Relaxed surfaces of Cu2HgSiSe3S (Pmn21)

Miller indices refer to the conventional cell with roughly a = 7.9 Å, b = 6.7 Å, c = 6.5 Å. A slab's termination, or an adsorbate's site, needn't be the most stable one. Unless it was free, the lattice is the bulk crystal's, which may come from another functional.

A (112) slab (16 Cu, 8 Hg, 8 S, 24 Se and 8 Si atoms), relaxed in r2SCAN+rVV10 with the first 24 atoms held:
64
Lattice="10.3236 0 0 -1.8176 12.0616 0 0 0 24.7791" pbc="T T F"
Si -1.099 11.044 10.634
Se 8.708 6.387 10.762
Cu 7.186 4.486 10.944
Se 6.392 0.019 11.122
Se 5.15 5.715 11.336
Cu 5.744 9.979 11.288
Hg 3.585 3.559 11.433
Se 1.015 11.278 11.491
Hg 1.885 8.793 11.943
Se 1.132 4.449 12.001
S 7.893 10.007 11.964
Cu -0.273 2.466 12.235
S 7.901 3.069 12.544
Cu 8.608 7.96 12.579
Si 6.57 1.426 12.927
Se 4.339 8.934 12.989
Si 4.971 6.763 13.371
Se 4.455 2.106 13.499
Cu 2.934 0.205 13.681
Se 0.321 7.8 13.859
Cu 1.491 5.698 14.025
Se 0.897 1.434 14.073
Se 7.086 6.997 14.228
Hg 7.838 11.339 14.17
Se 3.902 5.438 7.11
S 5.922 11.643 7.256
Se 2.316 10.708 7.582
Se 6.959 3.481 8.111
Si 4.456 10.57 8.137
Se 0.537 4.433 8.216
Si 4.753 3.918 8.386
Se -0.99 10.024 8.579
Cu 1.16 9.07 8.839
Cu 8.707 4.602 9.07
S 3.793 2.194 9.159
Cu 1.639 2.558 9.172
Hg 7.517 8.304 9.214
Hg 7.907 1.254 9.271
Se 4.974 8.68 9.298
Cu 3.898 6.076 9.358
Cu 2.73 11.666 9.704
S 1.909 7.272 9.831
Si 0.531 5.641 10.127
Se 0.065 1.167 10.247
Se 7.204 0.189 14.725
S 3.649 5.69 14.699
Cu 4.277 10.086 15.138
S 1.982 10.707 15.179
Se -0.168 4.501 15.365
Hg 7.448 4.548 15.354
Cu 4.31 3.591 15.457
Si 0.471 9.19 15.717
Cu 6.946 8.731 15.827
Si 0.46 2.419 16.169
Se -1.499 10.087 16.323
Hg 3.264 0.6 16.485
Cu 7.621 1.826 16.461
Hg 3.711 7.532 16.468
Cu 0.527 6.175 16.667
Se 2.539 2.879 17.099
Se 6.036 3.395 17.061
Se 5.214 9.381 17.206
S 9.561 1.434 17.454
Se 1.224 8.102 17.574

A (102) slab (16 Cu, 8 Hg, 8 S, 24 Se and 8 Si atoms), relaxed in r2SCAN+rVV10 with the first 21 atoms held:
64
Lattice="6.6262 0 0 0 17.1141 0 0 0 26.0761" pbc="T T F"
Se 2.274 1.677 10.909
S 5.672 3.442 11.325
Cu 4.554 5.392 11.493
Cu 2.072 14.156 11.578
Se 1.397 11.845 11.702
Hg 1.04 7.359 12.206
Se 2.274 4.991 12.269
Si 5.507 15.875 12.308
Se 4.352 13.896 12.412
S 0.955 15.661 12.827
Cu 2.072 0.497 12.996
Cu 4.554 9.261 13.081
Se 5.229 6.949 13.205
Hg 5.586 2.464 13.709
Se 4.352 0.096 13.772
Si 1.119 10.979 13.811
Se 2.274 9.001 13.915
S 5.672 10.766 14.33
Cu 4.554 12.716 14.498
Cu 2.072 4.366 14.583
Se 1.397 2.054 14.708
Se 5.513 9.098 7
Se 2.38 11.117 7.409
Se 5.112 1.951 7.597
Cu 4.739 11.204 7.698
Hg 5.204 4.403 8.217
S 5.908 12.98 8.212
Si 1.395 12.761 8.494
Se 1.401 4.51 8.689
Hg 0.541 1.188 8.986
Si 5.549 8.541 9.1
Se 2.307 14.659 9.203
Cu 1.994 6.71 9.254
Cu 4.671 14.457 9.254
Se 4.37 6.52 9.392
Cu 2.058 10.651 9.725
S 0.942 8.502 9.89
Cu 4.484 1.97 9.955
Se 5.252 16.601 10.207
Se 4.272 9.735 10.678
Si 1.14 3.718 10.782
Hg 5.443 12.078 10.806
Hg 0.994 14.638 15.129
Si 5.411 6.149 15.348
Se 2.259 12.314 15.281
Se 4.374 4.076 15.421
S 0.944 6.12 15.723
Cu 2.081 8.171 16.14
Cu 4.825 16.711 16.079
Se 5.265 14.196 16.26
Si 1.191 1.117 16.824
Se 2.48 16.334 16.772
Se 4.248 7.292 16.882
Hg 5.691 9.526 16.854
Cu 4.49 2.432 17.15
Hg 1.425 4.426 17.332
S 5.892 0.806 17.616
Cu 1.638 11.742 17.615
Si 5.883 12.68 17.861
Se 1.33 9.4 17.981
Cu 1.563 14.746 18.059
Se 2.403 2.391 18.369
Se 4.185 11.366 18.364
S 0.771 13.16 19.229

A (013) slab (20 Cu, 10 Hg, 10 S, 30 Se and 10 Si atoms), relaxed in r2SCAN+rVV10 with the first 30 atoms held:
80
Lattice="7.9165 0 0 0 20.9132 0 0 0 24.0152" pbc="T T F"
Cu 2.091 8.266 10.303
Cu 5.825 8.266 10.303
Se 2.167 10.704 10.422
Se 5.75 10.704 10.422
Cu 1.867 17.932 10.561
Cu 6.049 17.932 10.561
S 0 19.176 10.77
Hg 0 5.281 11.187
S 3.958 7.385 11.206
Si 3.958 5.24 11.316
Se 3.958 18.882 11.295
Se 0 7.933 11.456
Hg 3.958 14.565 11.57
Si 0 14.675 11.65
Se 1.791 16.036 12.097
Se 6.125 16.036 12.097
Cu 2.091 1.968 12.362
Cu 5.825 1.968 12.362
Se 2.167 4.405 12.481
Se 5.75 4.405 12.481
Cu 1.867 11.634 12.62
Cu 6.049 11.634 12.62
S 0 12.878 12.828
Hg 0 19.896 13.245
S 3.958 1.087 13.264
Se 3.958 12.584 13.353
Si 3.958 19.855 13.375
Se 0 1.634 13.515
Hg 3.958 8.267 13.629
Si 0 8.376 13.709
Se 3.958 10.517 7.077
S 3.958 20.017 7.079
Se 0 20.873 7.326
S 0 4.065 7.484
Hg 0 18.395 7.538
Si 3.958 18.145 7.757
Hg 3.958 6.963 7.973
Se 1.528 7.524 8.025
Se 6.389 7.524 8.025
Se 2.125 16.957 8.271
Se 5.791 16.957 8.271
Si 0 5.831 8.67
Cu 1.691 3.548 8.845
Cu 6.225 3.548 8.845
Cu 2.179 14.686 8.825
Cu 5.737 14.686 8.825
Si 3.958 11.329 9.036
S 3.958 13.541 9.12
Se 3.958 4.328 9.208
Hg 0 11.475 9.393
Se 0 14.176 9.357
Hg 3.958 0.072 9.549
Si 0 0.121 9.579
Se 1.789 1.474 10.07
Se 6.127 1.474 10.07
Se 1.778 9.72 14.22
Se 6.138 9.72 14.22
Se 2.202 18.873 14.45
Se 5.714 18.873 14.45
Cu 1.947 16.334 14.526
Cu 5.969 16.334 14.526
Cu 1.927 5.504 14.67
Cu 5.989 5.504 14.67
S 0 6.66 14.942
Cu 1.264 11.908 14.974
Cu 6.652 11.908 14.974
S 3.958 15.744 15.331
Se 3.958 6.412 15.423
Hg 3.958 2.545 15.476
Si 3.958 13.657 15.505
Si 0 2.224 15.768
Se 0 16.621 15.809
Hg 0 14.136 16.014
Cu 1.289 20.28 15.953
Cu 6.628 20.28 15.953
Se 1.749 3.588 16.284
Se 6.168 3.588 16.284
Se 2.255 12.85 16.817
Se 5.661 12.85 16.817
S 0 0.583 17.17

A (211) slab (16 Cu, 8 Hg, 8 S, 24 Se and 8 Si atoms), relaxed in r2SCAN+rVV10 with the first 32 atoms held:
64
Lattice="9.2798 0 0 -0.1828 12.1964 0 0 0 27.4302" pbc="T T F"
S 2.551 0.942 11.299
Se 0.046 3.669 11.327
Se 4.594 10.011 11.613
Se 7.13 6.583 11.689
Se 7.592 0.208 11.925
S 3.462 6.293 11.937
Se 0.836 9.109 11.888
Se 5.567 3.255 12.174
Hg 0.625 11.693 12.532
Si 5.336 5.493 12.619
Cu 3.073 8.417 12.578
Cu 7.805 2.464 12.749
Cu 3.758 1.876 12.956
Hg 1.597 4.938 13.092
Cu 8.307 8.12 13.126
Si 6.012 11.019 13.107
Se 4.777 0.14 14.338
S 7.1 9.609 14.31
Se 0.046 6.482 14.624
Se 2.581 3.054 14.7
S 8.193 2.764 14.948
Se 5.567 5.581 14.899
Se 2.861 8.876 14.936
Se 0.836 11.923 15.185
Hg 5.357 8.164 15.543
Si 0.787 1.964 15.63
Cu 7.805 4.888 15.59
Cu 3.073 11.132 15.76
Cu 8.307 10.544 15.967
Hg 6.329 1.409 16.103
Cu 3.758 4.591 16.138
Si 1.464 7.49 16.118
Hg 1.573 11.945 8.287
Se 5.653 0.252 8.475
Se 0.038 1.5 8.565
Se 2.65 9.758 8.592
Se 0.834 6.796 8.791
S 8.224 9.85 8.826
Se 2.96 3.7 8.889
Cu 7.597 11.975 9.482
Si 0.736 8.91 9.569
Hg 5.187 2.375 9.686
Cu 2.489 5.713 10.049
Si 1.52 2.439 10.071
Cu 3.797 11.813 10.054
Cu 8.919 5.731 10.412
Hg 6.659 8.929 10.46
S 2.466 6 17.289
Se 0.198 8.875 17.392
Se 4.77 2.982 17.564
Si 4.966 10.611 17.718
Se 7.011 11.602 17.706
Cu 7.498 7.754 17.762
Se 0.906 1.969 17.934
Hg 0.486 4.564 17.938
Cu 3.254 1.289 17.992
Se 7.387 5.407 17.976
S 3.072 11.315 18.1
Se 5.352 8.454 18.321
Cu 7.941 1.461 18.644
Cu 4.013 6.55 18.73
Si 6.026 3.938 19.329
S 7.148 2.566 20.355
Se 4.697 5.25 20.5
